Relaxed structures from a DFT study of an O vacancy near the interface of amorphous SiO2 on amorphous InGaZnO4 (model 2)

They can include metastable forms and reference structures, such as a clean host or a free molecule. Learned potentials proposed many of the starting structures, and made any amorphous part.

A periodic cell (Ga20In20O149Si35Zn20), relaxed in r2SCAN:
244
Lattice="11 0 0 0 11 0 0 0 26.7144" pbc="T T T"
In 8.398 5.765 0.087
In 10.998 9.034 0.07
Zn 9.026 1.158 0.243
O 6.986 1.437 0.174
O 3.528 9.052 0.155
O 7.247 3.941 0.541
Zn 10.734 3.51 0.624
O 6.714 6.898 0.744
O 6.814 9.476 0.907
Zn 5.902 0.157 1.005
O 9.752 10.548 0.998
Ga 2.548 10.52 1.114
Zn 2.666 7.565 1.248
O 9.741 7.818 1.306
Zn 2.357 2.551 1.744
O 3.964 6.246 1.698
O 4.231 0.045 1.809
O 9.541 2.409 1.791
O 1.447 9.175 1.821
O 1.023 4.076 2.026
O 9.081 5.332 2.094
O 1.629 0.848 2.166
In 8.5 9.239 2.276
Zn 10.712 6.564 2.36
Zn 10.571 0.735 2.454
In 7.902 3.443 2.595
In 5.726 6.671 2.597
O 3.531 3.329 2.987
O 1.492 6.837 2.953
In 2.845 5.251 3.199
O 6.606 2.015 3.376
O 7.474 7.652 3.458
Ga 4.566 10.268 3.484
O 8.945 10.836 3.544
O 6.756 5.079 3.646
Ga 1.635 8.595 3.648
O 3.54 8.757 3.712
In 0.069 3.623 3.813
Ga 8.497 5.994 3.837
O 6.372 10.205 3.758
Zn 4.823 2.404 4.037
Zn 1.925 0.841 4.275
O 0.17 1.649 4.256
Ga 7.369 0.681 4.438
O 9.151 4.082 4.409
O 4.438 6.265 4.427
O 10.072 6.747 4.429
O 3.864 0.636 4.507
O 0.928 10.024 4.625
O 1.548 4.657 5.092
Zn 6.888 8.696 5.118
Zn 10.088 0.109 5.157
Ga 5.737 5.158 5.333
Ga 3.725 7.725 5.466
O 4.577 3.657 5.614
O 1.802 7.791 5.557
O 8.637 1.369 5.657
O 5.03 9.033 5.963
Ga 2.771 3.634 6.147
In 0.252 6.349 6.13
O 6.647 6.757 6.119
O 8.313 9.602 6.087
O 6.177 0.992 6.24
O 2.365 1.817 6.291
In 9.039 3.271 6.426
O 7.053 4.253 6.408
In 4.309 0.097 6.532
Ga 1.103 9.498 6.471
O 10.987 10.983 6.932
O 9.56 5.331 7.126
O 3.981 6.69 7.051
Zn 7.859 0.43 7.294
Zn 6.146 2.725 7.262
Ga 7.744 5.829 7.313
O 2.698 9.909 7.284
Ga 0.886 1.499 7.418
O 10.897 3.043 7.422
O 10.873 8.331 7.431
Zn 5.571 7.771 7.494
Ga 9.061 8.873 7.561
O 2.815 4.125 7.911
O 8.034 2.306 8.146
O 1.075 6.113 8.205
O 8.207 7.441 8.33
Ga 2.985 5.957 8.382
O 4.435 0.679 8.607
Zn 0.004 4.519 8.692
O 8.376 10.162 8.772
Zn 3.34 2.498 8.863
O 5.426 3.133 9.006
O 5.414 8.795 9.033
O 1.668 1.427 9.087
O 7.184 5.3 9.061
Ga 0.642 7.83 9.221
In 3.545 9.776 9.197
O 2.558 7.778 9.571
Ga 8.598 2.735 9.829
Ga 8.691 6.222 9.81
O 4.172 5.778 9.855
Ga 5.681 4.689 9.958
O 0.462 9.589 10.004
Zn 9.809 10.609 10.042
O 9.962 1.535 10.136
O 9.482 4.425 10.152
O 10.296 7.109 10.241
In 7.042 9.062 10.244
In 5.361 1.477 10.423
Ga 0.693 1.988 10.512
O 3.691 2.663 10.834
O 1.031 3.814 10.811
Ga 3.596 7.126 11.134
O 7.815 7.205 11.141
O 3.407 10.589 11.088
O 7.39 2.237 11.158
O 6.071 10.707 11.259
O 8.697 9.781 11.546
Ga 2.722 3.921 11.642
In 1.488 10.086 11.737
O 6.058 4.729 11.789
O 5.186 7.96 11.844
Zn 10.57 4.641 11.919
O 0.862 1.079 12.088
O 2.961 5.686 12.241
In 9.604 7.953 12.246
O 2.621 8.267 12.335
In 7.566 0.465 12.469
In 6.508 6.55 12.664
O 10.72 6.289 12.832
In 4.302 9.712 12.783
Zn 7.253 3.576 12.902
Zn 1.405 7.009 13.195
O 0.236 9.073 13.293
O 2.573 3.395 13.404
O 6.207 1.99 13.512
O 10.353 3.385 13.567
O 8.122 7.336 13.821
O 2.357 10.53 13.835
In 0.976 2.039 13.895
O 8.863 0.61 13.961
O 5.612 10.577 14.096
In 3.436 5.039 14.261
O 5.235 6.202 14.378
Si 1.065 9.841 14.498
Si 9.124 3.902 14.55
Si 5.605 1.081 14.718
O 0.085 0.022 15.066
O 2.134 6.455 15.083
O 4.119 1.553 15.179
O 9.038 9.263 15.244
Si 9.448 10.821 15.2
Si 8.117 7.952 15.326
O 8.553 2.821 15.627
O 9.78 4.983 15.642
O 3.979 8.223 15.568
O 1.628 2.481 15.74
Si 5.259 7.232 15.666
O 6.543 8.178 15.685
O 1.383 8.862 15.738
Si 2.485 7.733 16.034
O 6.522 1.181 16.06
Si 3.158 2.411 16.133
O 3.885 3.977 16.157
O 8.648 7.068 16.55
O 9.007 0.451 16.618
Si 7.962 1.682 16.595
O 5.103 6.223 16.926
Si 9.376 5.716 17.037
Si 4.685 4.738 17.413
O 2.561 7.489 17.612
O 3.184 1.917 17.657
O 5.967 3.891 17.814
O 8.372 4.844 17.95
O 7.883 2.235 18.11
O 10.555 6.165 18.068
O 0.758 0.751 18.393
Si 7.407 3.709 18.547
O 3.682 4.809 18.65
Si 2.031 1.739 18.771
O 1.41 3.155 19.236
Si 2.566 7.895 19.179
O 9.875 9.748 19.243
O 2.987 9.43 19.441
Si 10.863 0.023 19.551
Si 10.836 6.52 19.639
O 1.107 7.509 19.73
O 2.901 1.055 19.957
O 3.631 7.023 20.004
O 7.321 3.807 20.149
Si 3.798 5.434 20.149
O 9.939 1.109 20.343
O 0.111 5.119 20.43
O 9.668 7.39 20.378
Si 2.566 10.579 20.517
Si 1.247 3.97 20.628
Si 9.289 8.957 20.583
O 0.969 10.484 20.621
O 5.247 5.238 20.762
O 2.638 4.722 21.009
O 7.699 9.026 20.959
Si 6.477 4.422 21.388
Si 9.409 0.56 21.785
O 0.972 2.858 21.771
O 9.829 9.944 21.818
O 7.787 0.517 21.886
O 3.207 10.458 21.966
O 7.355 5.439 22.25
Si 7.252 9.994 22.219
O 5.846 3.23 22.271
O 5.661 9.867 22.321
O 10.056 1.485 22.937
Si 4.404 10.591 23.02
Si 0.47 2.252 23.177
O 4.864 1.087 23.401
O 9.633 4.976 23.401
O 8.815 7.386 23.361
Si 8.267 5.858 23.517
Si 5.296 2.615 23.637
O 7.856 9.716 23.707
O 1.395 1.212 24.032
O 3.946 3.355 24.205
O 0.481 3.47 24.224
O 0.949 5.998 24.295
Si 8.879 8.646 24.381
O 3.881 9.89 24.367
Si 10.786 4.884 24.504
O 6.454 2.802 24.768
O 3.226 7.333 24.828
O 10.318 9.149 24.839
O 7.559 5.613 24.919
Si 2.058 6.368 25.415
Si 4.005 8.651 25.385
O 5.59 8.326 25.461
Si 1.21 1.264 25.661
Si 3.463 3.518 25.738
O 8.168 8.162 25.789
O 2.752 4.952 25.941
O 10.236 4.898 26.051
O 10.79 1.831 26.197
O 2.382 2.356 26.268
O 1.537 10.805 26.271
Si 6.37 2.895 26.39
O 1.302 7.147 26.613
Si 6.749 8.245 26.552
O 4.763 3.172 26.689

A periodic cell (Ga20In20O149Si35Zn20, charge +1, net moment 1 μB), relaxed in r2SCAN:
244
Lattice="11 0 0 0 11 0 0 0 26.7144" pbc="T T T"
In 10.989 9.037 0.038
In 8.4 5.818 0.066
Zn 9.023 1.175 0.219
O 6.995 1.479 0.157
O 3.541 9.022 0.179
O 7.239 3.981 0.53
Zn 10.733 3.532 0.574
O 6.674 6.907 0.718
Zn 5.896 0.18 0.93
O 6.797 9.495 0.868
O 9.735 10.552 0.955
Ga 2.545 10.506 1.083
Zn 2.651 7.548 1.234
O 9.722 7.816 1.259
O 4.227 0.072 1.744
Zn 2.359 2.534 1.696
O 3.945 6.209 1.659
O 9.572 2.429 1.791
O 1.427 9.179 1.796
O 1.042 4.078 1.964
O 1.616 0.836 2.13
O 9.089 5.339 2.053
In 8.485 9.238 2.227
Zn 10.708 6.579 2.312
Zn 10.572 0.711 2.412
In 7.894 3.45 2.543
In 5.696 6.668 2.56
O 1.482 6.838 2.922
O 3.472 3.28 3.019
In 2.811 5.224 3.13
O 6.619 2.003 3.323
O 7.455 7.647 3.402
Ga 4.577 10.248 3.39
O 8.956 10.82 3.5
O 6.747 5.08 3.591
Ga 1.645 8.597 3.606
In 0.033 3.582 3.705
O 3.557 8.738 3.653
O 6.376 10.188 3.703
Ga 8.489 6.006 3.774
Zn 4.838 2.37 3.975
Zn 1.939 0.83 4.196
O 0.184 1.638 4.247
O 9.142 4.092 4.346
O 3.87 0.601 4.434
Ga 7.38 0.66 4.37
O 4.415 6.234 4.405
O 10.047 6.794 4.365
O 0.932 10.018 4.593
O 1.522 4.654 4.999
Zn 10.103 0.091 5.111
Zn 6.901 8.679 5.055
Ga 5.748 5.146 5.265
Ga 3.734 7.696 5.43
O 1.821 7.787 5.506
O 8.639 1.338 5.601
O 4.611 3.629 5.565
O 5.047 8.995 5.912
Ga 2.778 3.638 5.992
In 0.277 6.351 5.995
O 8.314 9.588 6.036
O 6.651 6.759 6.072
O 6.179 0.963 6.173
O 2.425 1.816 6.241
In 9.009 3.248 6.322
O 7.059 4.255 6.347
In 4.336 0.012 6.42
Ga 1.111 9.49 6.425
O 0.006 10.979 6.911
O 9.565 5.341 7.01
Zn 6.117 2.717 7.146
O 3.988 6.726 7.073
Zn 7.854 0.427 7.232
Ga 7.753 5.829 7.239
O 2.709 9.872 7.232
Ga 0.908 1.516 7.302
O 10.875 3.023 7.288
O 10.892 8.329 7.398
Zn 5.603 7.777 7.46
Ga 9.09 8.872 7.491
O 2.797 4.118 7.764
O 7.987 2.322 8.073
O 1.091 6.128 8.131
Ga 2.973 5.893 8.323
O 8.262 7.432 8.298
Zn 10.894 4.58 8.412
O 4.42 0.593 8.496
Zn 3.417 2.44 8.532
O 8.439 10.179 8.707
O 5.306 3.071 8.889
O 1.739 1.55 8.977
O 7.126 5.321 8.978
O 5.474 8.82 9.001
In 3.544 9.688 9.133
Ga 0.665 7.807 9.163
O 2.576 7.768 9.623
Ga 8.559 2.751 9.752
Ga 5.616 4.653 9.813
Ga 8.657 6.212 9.757
O 4.021 5.623 9.893
Zn 9.935 10.663 9.912
O 9.972 1.604 10.018
O 9.51 4.437 9.987
O 0.515 9.534 9.999
O 10.4 6.937 10.221
In 7.157 9.086 10.157
In 5.289 1.226 10.285
Ga 0.69 2.133 10.333
O 1.244 3.86 10.835
O 7.318 2.108 11.029
O 3.529 10.668 11.018
O 7.902 7.267 11.097
Ga 3.584 7.135 11.153
O 4.272 2.826 11.258
Zn 10.93 5.216 11.36
O 8.865 9.853 11.447
O 6.182 10.604 11.373
Ga 2.935 4.012 11.631
O 6.203 4.839 11.61
In 1.58 10.109 11.715
O 0.909 1.08 11.789
O 5.217 7.89 11.76
In 9.665 8.035 12.235
Zn 5.98 3.151 12.34
O 2.998 5.767 12.32
In 7.785 0.493 12.434
O 2.749 8.431 12.418
In 6.565 6.58 12.618
In 4.566 9.73 12.644
O 10.85 6.403 12.812
Zn 1.454 7.24 13.343
O 0.32 9.118 13.363
O 6.219 1.777 13.534
O 2.778 3.45 13.452
In 1.365 1.948 13.567
O 8.182 7.318 13.739
O 2.053 10.977 13.892
O 10.683 3.056 14.046
O 8.446 10.794 14.192
In 3.456 5.164 14.342
O 5.37 6.132 14.419
O 5.318 10.507 14.373
Si 0.982 9.995 14.601
Si 5.551 1.03 14.831
O 2.217 6.624 15.136
O 4.073 1.655 15.289
Si 8.364 7.479 15.347
O 10.826 10.844 15.339
Si 9.275 10.323 15.458
Si 10.689 3.022 15.641
O 9.357 8.708 15.62
O 4.254 8.163 15.724
O 1.737 9.095 15.699
O 1.405 2.465 15.785
Si 5.447 7.074 15.783
O 6.875 7.766 15.943
O 6.63 1.365 16.014
O 8.969 6.163 16.027
O 9.335 2.236 16.109
Si 2.689 7.873 16.092
Si 3.015 2.447 16.207
O 3.693 3.997 16.272
O 10.727 4.347 16.565
Si 8.076 1.395 16.766
O 8.636 10.886 16.837
O 5.124 6.065 16.999
Si 9.623 5.333 17.247
Si 4.654 4.62 17.511
O 2.996 1.888 17.69
O 2.583 7.603 17.663
O 5.932 3.722 17.829
O 8.434 4.539 17.98
O 7.818 2.003 18.238
O 10.336 6.303 18.312
O 0.624 0.821 18.497
Si 7.363 3.507 18.594
O 3.69 4.737 18.767
Si 1.914 1.776 18.883
Si 2.561 7.942 19.245
O 1.352 3.228 19.305
O 9.807 9.773 19.376
O 2.972 9.472 19.547
Si 10.774 0.057 19.672
Si 10.804 6.606 19.837
O 1.101 7.558 19.789
O 2.822 1.1 20.031
O 3.617 7.027 20.031
O 7.247 3.719 20.175
Si 3.792 5.446 20.23
O 9.859 1.155 20.453
O 0.106 5.182 20.567
O 9.696 7.469 20.642
Si 2.51 10.619 20.603
Si 1.228 4.021 20.722
Si 9.246 9.017 20.742
O 0.913 10.515 20.697
O 5.252 5.281 20.822
O 2.631 4.748 21.101
O 7.65 9.079 21.059
Si 6.453 4.399 21.412
O 0.936 2.869 21.812
Si 9.326 0.631 21.905
O 7.705 0.572 22.002
O 9.774 10.027 21.954
O 3.138 10.526 22.052
O 7.386 5.39 22.238
O 5.785 3.219 22.275
Si 7.177 10.039 22.31
O 5.588 9.893 22.38
O 9.984 1.574 23.033
Si 4.345 10.625 23.093
Si 0.434 2.286 23.227
O 9.655 5.015 23.389
O 8.755 7.41 23.353
O 4.829 1.105 23.492
Si 8.265 5.861 23.508
Si 5.262 2.638 23.663
O 7.787 9.736 23.788
O 1.368 1.22 24.032
O 3.918 3.396 24.212
O 0.5 3.508 24.265
O 0.959 6.031 24.269
Si 8.844 8.653 24.389
O 3.82 9.915 24.43
Si 10.795 4.926 24.501
O 6.438 2.852 24.765
O 3.237 7.326 24.828
O 10.29 9.151 24.82
O 7.559 5.6 24.906
Si 2.053 6.379 25.407
O 5.586 8.345 25.421
Si 3.997 8.646 25.395
Si 1.205 1.258 25.659
Si 3.444 3.536 25.747
O 8.16 8.134 25.797
O 10.24 4.948 26.043
O 2.715 4.958 25.958
O 10.789 1.834 26.193
O 1.53 10.792 26.248
O 2.383 2.346 26.266
Si 6.362 2.936 26.383
Si 6.726 8.252 26.53
O 1.289 7.166 26.592
O 4.752 3.194 26.694

A periodic cell (Ga20In20O149Si35Zn20, charge +1, net moment 1 μB), relaxed in r2SCAN:
244
Lattice="11 0 0 0 11 0 0 0 26.7144" pbc="T T T"
In 8.405 5.78 0.042
In 0.024 9.04 0.052
Zn 9.05 1.174 0.221
O 7.018 1.454 0.169
O 3.575 9.029 0.184
O 7.269 3.95 0.517
Zn 10.763 3.53 0.579
O 6.693 6.881 0.712
Zn 5.923 0.147 0.935
O 6.836 9.471 0.875
O 9.768 10.558 0.961
Ga 2.579 10.51 1.094
Zn 2.687 7.554 1.241
O 9.771 7.836 1.291
Zn 2.391 2.539 1.701
O 3.975 6.211 1.666
O 4.261 0.068 1.764
O 9.601 2.428 1.793
O 1.467 9.182 1.808
O 1.069 4.085 1.974
O 9.11 5.343 2.042
O 1.652 0.842 2.142
In 8.524 9.242 2.236
Zn 10.747 6.567 2.305
Zn 10.606 0.717 2.416
In 7.927 3.451 2.544
In 5.73 6.668 2.562
O 1.515 6.838 2.936
O 3.497 3.28 3.035
In 2.846 5.228 3.141
O 6.651 2.014 3.34
O 7.487 7.649 3.405
Ga 4.612 10.252 3.415
O 8.993 10.828 3.505
O 6.782 5.081 3.591
Ga 1.674 8.599 3.615
In 0.074 3.586 3.72
O 3.589 8.74 3.661
O 6.415 10.195 3.708
Ga 8.524 6.009 3.768
Zn 4.869 2.374 3.988
Zn 1.975 0.836 4.21
O 0.217 1.641 4.255
O 9.179 4.093 4.345
Ga 7.419 0.666 4.373
O 4.454 6.24 4.4
O 10.084 6.781 4.372
O 3.908 0.604 4.455
O 0.972 10.022 4.604
O 1.56 4.656 5.018
Zn 10.135 0.09 5.122
Zn 6.937 8.685 5.062
Ga 5.782 5.154 5.268
Ga 3.771 7.709 5.423
O 1.854 7.794 5.52
O 8.672 1.342 5.607
O 4.644 3.638 5.575
O 5.077 9.015 5.912
Ga 2.813 3.635 6.014
In 0.308 6.357 6.012
O 8.36 9.593 6.031
O 6.686 6.769 6.07
O 6.207 0.976 6.193
O 2.457 1.814 6.241
In 9.052 3.254 6.326
O 7.097 4.265 6.341
Ga 1.153 9.496 6.439
In 4.369 0.036 6.455
O 0.043 10.981 6.916
O 9.606 5.338 7.021
O 4.027 6.727 7.048
Zn 7.884 0.436 7.242
Zn 6.154 2.737 7.158
Ga 7.79 5.834 7.236
Ga 0.947 1.515 7.312
O 10.923 3.029 7.289
O 2.746 9.898 7.257
O 10.924 8.331 7.398
Zn 5.632 7.782 7.458
Ga 9.119 8.881 7.498
O 2.844 4.115 7.785
O 8.019 2.337 8.054
O 1.137 6.125 8.125
Ga 3.023 5.902 8.31
O 8.299 7.432 8.285
Zn 10.947 4.569 8.444
O 4.478 0.625 8.551
Zn 3.455 2.459 8.607
O 8.441 10.174 8.71
O 5.357 3.095 8.908
O 1.783 1.528 8.982
O 7.154 5.336 8.973
O 5.511 8.856 8.972
Ga 0.689 7.799 9.164
In 3.59 9.727 9.16
O 2.596 7.802 9.607
Ga 8.585 2.735 9.743
Ga 8.684 6.213 9.745
O 4.117 5.701 9.838
Ga 5.664 4.662 9.851
Zn 9.914 10.646 9.95
O 10 1.58 9.95
O 9.512 4.425 9.982
O 0.485 9.507 10.009
O 10.428 6.907 10.206
In 7.147 9.096 10.188
In 5.383 1.322 10.327
Ga 0.703 2.075 10.33
O 1.179 3.851 10.724
O 7.363 2.044 10.967
O 3.496 10.647 11.043
Ga 3.607 7.126 11.122
O 7.937 7.267 11.088
O 4.189 2.867 11.217
Zn 10.89 5.189 11.371
O 6.15 10.616 11.376
O 8.823 9.851 11.461
Ga 2.794 3.977 11.642
O 6.266 4.79 11.627
O 5.246 7.906 11.696
In 1.571 10.05 11.718
O 0.877 1.024 11.788
O 2.949 5.749 12.238
In 9.675 8.035 12.263
In 7.739 0.537 12.439
O 2.761 8.382 12.425
In 6.591 6.581 12.587
In 4.548 9.705 12.644
Zn 5.536 3.367 12.667
O 10.856 6.383 12.812
Zn 1.552 7.049 13.321
O 0.275 9.125 13.295
O 2.556 3.438 13.408
O 6.11 1.775 13.462
In 1.295 1.837 13.609
O 8.177 7.352 13.745
O 2.062 10.888 13.898
O 10.623 2.978 14.046
In 3.714 5.019 14.246
O 8.482 10.872 14.17
O 5.432 6.384 14.355
O 5.322 10.493 14.356
Si 0.96 9.908 14.575
Si 5.512 1.028 14.801
O 2.415 6.5 15.066
O 4.027 1.646 15.257
O 10.854 10.82 15.328
Si 8.352 7.516 15.356
Si 9.284 10.349 15.436
Si 10.668 3.014 15.639
O 9.371 8.734 15.58
O 1.651 8.91 15.622
O 1.37 2.446 15.804
Si 5.462 7.18 15.787
O 4.246 8.245 15.819
O 6.615 1.38 15.957
O 8.942 6.192 16.036
O 6.897 7.853 16.008
O 9.322 2.238 16.144
Si 2.7 7.773 16.057
Si 2.985 2.432 16.214
O 3.66 3.963 16.302
O 10.708 4.368 16.52
Si 8.046 1.394 16.75
O 8.613 10.885 16.81
O 5.124 6.051 16.901
Si 9.607 5.336 17.231
Si 4.65 4.631 17.477
O 2.526 7.509 17.631
O 2.988 1.82 17.677
O 5.932 3.737 17.792
O 8.439 4.514 17.965
O 7.765 1.984 18.226
O 10.322 6.291 18.31
O 0.621 0.794 18.507
Si 7.346 3.502 18.571
O 3.728 4.759 18.763
Si 1.921 1.739 18.883
Si 2.542 7.909 19.199
O 1.382 3.202 19.299
O 9.804 9.751 19.389
O 2.938 9.452 19.47
Si 10.777 0.03 19.683
Si 10.801 6.58 19.832
O 1.097 7.53 19.787
O 2.826 1.063 20.036
O 3.62 7.038 20.011
O 7.22 3.723 20.151
Si 3.807 5.461 20.227
O 9.869 1.132 20.469
O 0.108 5.151 20.552
Si 2.514 10.569 20.574
Si 1.248 4.005 20.709
O 9.701 7.443 20.653
O 0.919 10.481 20.703
Si 9.257 8.992 20.758
O 5.254 5.31 20.857
O 2.64 4.752 21.085
O 7.665 9.058 21.088
Si 6.461 4.409 21.404
O 0.964 2.857 21.81
Si 9.35 0.61 21.924
O 7.73 0.553 22.038
O 9.791 10.003 21.971
O 3.167 10.428 22.011
O 7.43 5.383 22.211
O 5.806 3.231 22.281
Si 7.205 10.019 22.34
O 5.618 9.871 22.414
O 10.021 1.556 23.044
Si 4.349 10.602 23.073
Si 0.468 2.277 23.226
O 4.791 1.107 23.425
O 9.689 5 23.387
O 8.793 7.39 23.362
Si 8.296 5.841 23.493
Si 5.266 2.622 23.647
O 7.816 9.712 23.818
O 1.403 1.214 24.038
O 3.937 3.393 24.219
O 0.536 3.5 24.265
O 0.988 6.027 24.281
Si 8.88 8.628 24.403
O 3.836 9.919 24.431
Si 10.828 4.917 24.5
O 6.44 2.788 24.763
O 3.266 7.327 24.842
O 10.322 9.132 24.837
O 7.572 5.564 24.881
Si 2.083 6.377 25.418
O 5.617 8.351 25.427
Si 4.026 8.651 25.398
Si 1.234 1.257 25.665
Si 3.471 3.533 25.753
O 8.195 8.09 25.808
O 10.264 4.938 26.041
O 2.745 4.957 25.97
O 10.817 1.833 26.196
O 2.408 2.347 26.277
O 1.559 10.793 26.262
Si 6.38 2.903 26.38
Si 6.758 8.232 26.533
O 1.319 7.161 26.607
O 4.776 3.185 26.701

A periodic cell (Ga20In20O149Si35Zn20), relaxed in r2SCAN:
244
Lattice="11 0 0 0 11 0 0 0 26.7144" pbc="T T T"
In 8.405 5.753 0.036
In 0.038 9.036 0.064
Zn 9.057 1.161 0.222
O 7.018 1.43 0.165
O 3.583 9.03 0.183
O 7.272 3.929 0.511
Zn 10.765 3.518 0.594
O 6.697 6.865 0.706
O 6.862 9.459 0.876
Zn 5.946 0.135 0.983
O 9.783 10.552 0.963
Ga 2.592 10.509 1.109
Zn 2.702 7.554 1.252
O 9.789 7.835 1.303
Zn 2.392 2.533 1.721
O 3.993 6.208 1.66
O 4.275 0.049 1.788
O 9.59 2.41 1.77
O 1.478 9.178 1.811
O 1.068 4.073 1.987
O 9.117 5.332 2.031
O 1.668 0.834 2.153
Zn 10.761 6.555 2.309
In 8.542 9.238 2.252
Zn 10.613 0.722 2.429
In 7.939 3.438 2.552
In 5.747 6.659 2.567
O 1.535 6.832 2.928
O 3.537 3.286 3.007
In 2.871 5.226 3.147
O 6.662 1.999 3.341
O 7.508 7.638 3.404
Ga 4.628 10.239 3.448
O 9.006 10.829 3.508
O 6.798 5.071 3.591
Ga 1.683 8.593 3.623
O 3.599 8.726 3.647
O 6.44 10.189 3.7
In 0.106 3.596 3.763
Ga 8.54 5.995 3.769
Zn 4.877 2.363 3.999
Zn 1.986 0.838 4.248
O 0.213 1.634 4.233
O 9.191 4.083 4.34
Ga 7.43 0.662 4.396
O 4.478 6.236 4.389
O 10.113 6.755 4.364
O 3.933 0.594 4.481
O 0.987 10.021 4.609
O 1.593 4.662 5.016
Zn 10.141 0.076 5.136
Zn 6.965 8.677 5.072
Ga 5.796 5.148 5.277
Ga 3.788 7.705 5.414
O 1.872 7.794 5.514
O 8.692 1.343 5.615
O 4.654 3.635 5.565
O 5.092 9.015 5.881
Ga 2.83 3.626 6.027
In 0.321 6.365 6.035
O 8.406 9.581 6.016
O 6.707 6.769 6.062
O 6.237 0.973 6.203
O 2.432 1.815 6.19
In 9.067 3.261 6.337
O 7.106 4.263 6.344
In 4.407 0.03 6.494
Ga 1.178 9.504 6.45
O 0.067 10.989 6.916
O 9.618 5.343 7.015
O 4.053 6.709 7.02
Zn 6.18 2.736 7.2
Ga 7.805 5.841 7.245
Zn 7.915 0.45 7.274
Ga 0.962 1.529 7.319
O 10.956 3.055 7.267
O 2.774 9.9 7.263
O 10.947 8.333 7.396
Zn 5.638 7.779 7.453
Ga 9.138 8.885 7.509
O 2.878 4.103 7.79
O 8.043 2.351 8.05
O 1.165 6.117 8.106
Ga 3.052 5.896 8.3
O 8.316 7.438 8.288
Zn 10.962 4.57 8.476
O 4.495 0.656 8.584
Zn 3.489 2.487 8.686
O 8.465 10.176 8.711
O 5.393 3.093 8.943
O 5.549 8.949 8.886
O 1.812 1.534 8.973
O 7.166 5.351 8.964
Ga 0.709 7.801 9.171
In 3.61 9.757 9.185
O 2.618 7.815 9.565
Ga 8.604 2.725 9.752
O 4.174 5.726 9.796
Ga 8.692 6.209 9.761
O 10.03 1.569 9.88
Ga 5.697 4.658 9.887
O 9.515 4.414 9.98
O 0.506 9.501 10.023
Zn 9.926 10.636 9.983
O 10.454 6.872 10.178
In 7.138 9.088 10.192
Ga 0.716 2.069 10.318
In 5.361 1.345 10.433
O 1.168 3.852 10.678
O 7.401 1.989 10.944
Ga 3.607 7.121 11.077
O 7.964 7.275 11.104
O 3.511 10.662 11.072
O 4.18 2.93 11.238
Zn 10.916 5.202 11.375
O 6.154 10.594 11.391
O 5.271 7.91 11.532
O 8.825 9.849 11.47
O 6.378 4.764 11.613
Ga 2.75 3.982 11.689
O 0.854 1.008 11.772
In 1.582 10.046 11.752
O 2.876 5.782 12.155
In 9.658 8.038 12.321
O 2.78 8.384 12.419
In 7.731 0.536 12.451
In 6.559 6.578 12.568
In 4.582 9.627 12.642
Zn 5.464 3.521 12.848
O 10.866 6.399 12.816
Zn 1.604 6.986 13.325
O 0.246 9.148 13.302
O 6.053 1.767 13.384
O 2.387 3.513 13.423
In 1.247 1.849 13.593
O 8.151 7.329 13.78
O 2.006 10.903 13.931
O 10.523 2.908 14.049
In 3.876 5.027 14.221
O 5.283 6.96 14.181
O 8.443 10.829 14.18
O 5.278 10.492 14.351
Si 0.914 9.911 14.6
Si 5.463 1.044 14.742
O 2.502 6.532 15.061
O 3.982 1.673 15.204
Si 8.301 7.518 15.39
O 10.803 10.81 15.368
Si 9.239 10.331 15.459
Si 10.619 2.99 15.636
O 9.345 8.718 15.613
O 1.585 8.894 15.643
Si 5.395 7.366 15.737
O 1.307 2.433 15.81
O 6.574 1.402 15.9
O 8.863 6.188 16.09
Si 2.658 7.784 16.098
O 6.872 7.904 16.073
O 4.18 8.379 16.06
O 9.278 2.234 16.189
Si 2.935 2.43 16.184
O 3.568 3.949 16.343
O 10.667 4.37 16.485
O 5.079 6.024 16.632
Si 7.978 1.391 16.735
O 8.535 10.878 16.815
Si 9.591 5.326 17.239
Si 4.637 4.671 17.379
O 2.957 1.746 17.624
O 5.951 3.815 17.689
O 2.392 7.451 17.657
O 8.475 4.484 18.031
O 7.665 1.976 18.211
O 10.334 6.281 18.306
O 0.602 0.774 18.508
Si 7.303 3.511 18.541
O 3.821 4.852 18.733
Si 1.917 1.712 18.846
Si 2.485 7.901 19.205
O 1.398 3.186 19.262
O 2.87 9.454 19.441
O 9.815 9.722 19.399
Si 10.766 0.02 19.687
Si 10.782 6.553 19.839
O 1.07 7.516 19.863
O 2.825 1.056 20.012
O 3.603 7.079 20.018
O 7.111 3.726 20.116
Si 3.821 5.503 20.212
O 9.835 1.111 20.462
O 0.094 5.113 20.541
Si 2.5 10.571 20.561
Si 1.257 3.987 20.673
O 9.664 7.408 20.651
O 0.906 10.514 20.733
Si 9.252 8.967 20.762
O 5.229 5.368 20.932
O 2.642 4.754 21.024
O 7.66 9.051 21.094
Si 6.431 4.418 21.404
O 0.994 2.84 21.788
Si 9.353 0.592 21.929
O 9.786 9.981 21.975
O 3.182 10.414 21.985
O 7.735 0.542 22.069
O 7.458 5.349 22.195
O 5.789 3.236 22.286
O 5.625 9.859 22.429
Si 7.211 10.004 22.355
O 10.047 1.542 23.03
Si 4.346 10.591 23.065
Si 0.496 2.264 23.208
O 4.779 1.099 23.414
O 9.71 4.987 23.381
O 8.801 7.37 23.36
Si 8.31 5.817 23.482
Si 5.258 2.612 23.648
O 7.825 9.686 23.83
O 1.422 1.203 24.035
O 3.933 3.382 24.225
O 0.563 3.492 24.242
O 1.004 6.018 24.289
Si 8.892 8.602 24.408
O 3.827 9.901 24.418
Si 10.847 4.901 24.498
O 6.436 2.765 24.761
O 10.333 9.107 24.843
O 7.583 5.535 24.867
O 3.284 7.312 24.852
Si 2.096 6.369 25.428
O 5.629 8.358 25.431
Si 4.035 8.647 25.401
Si 1.241 1.25 25.663
Si 3.473 3.521 25.763
O 8.205 8.057 25.808
O 2.753 4.947 25.981
O 10.274 4.916 26.034
O 10.821 1.828 26.18
O 2.409 2.34 26.28
O 1.57 10.79 26.268
Si 6.382 2.879 26.38
Si 6.771 8.221 26.537
O 1.333 7.157 26.613
O 4.781 3.169 26.701
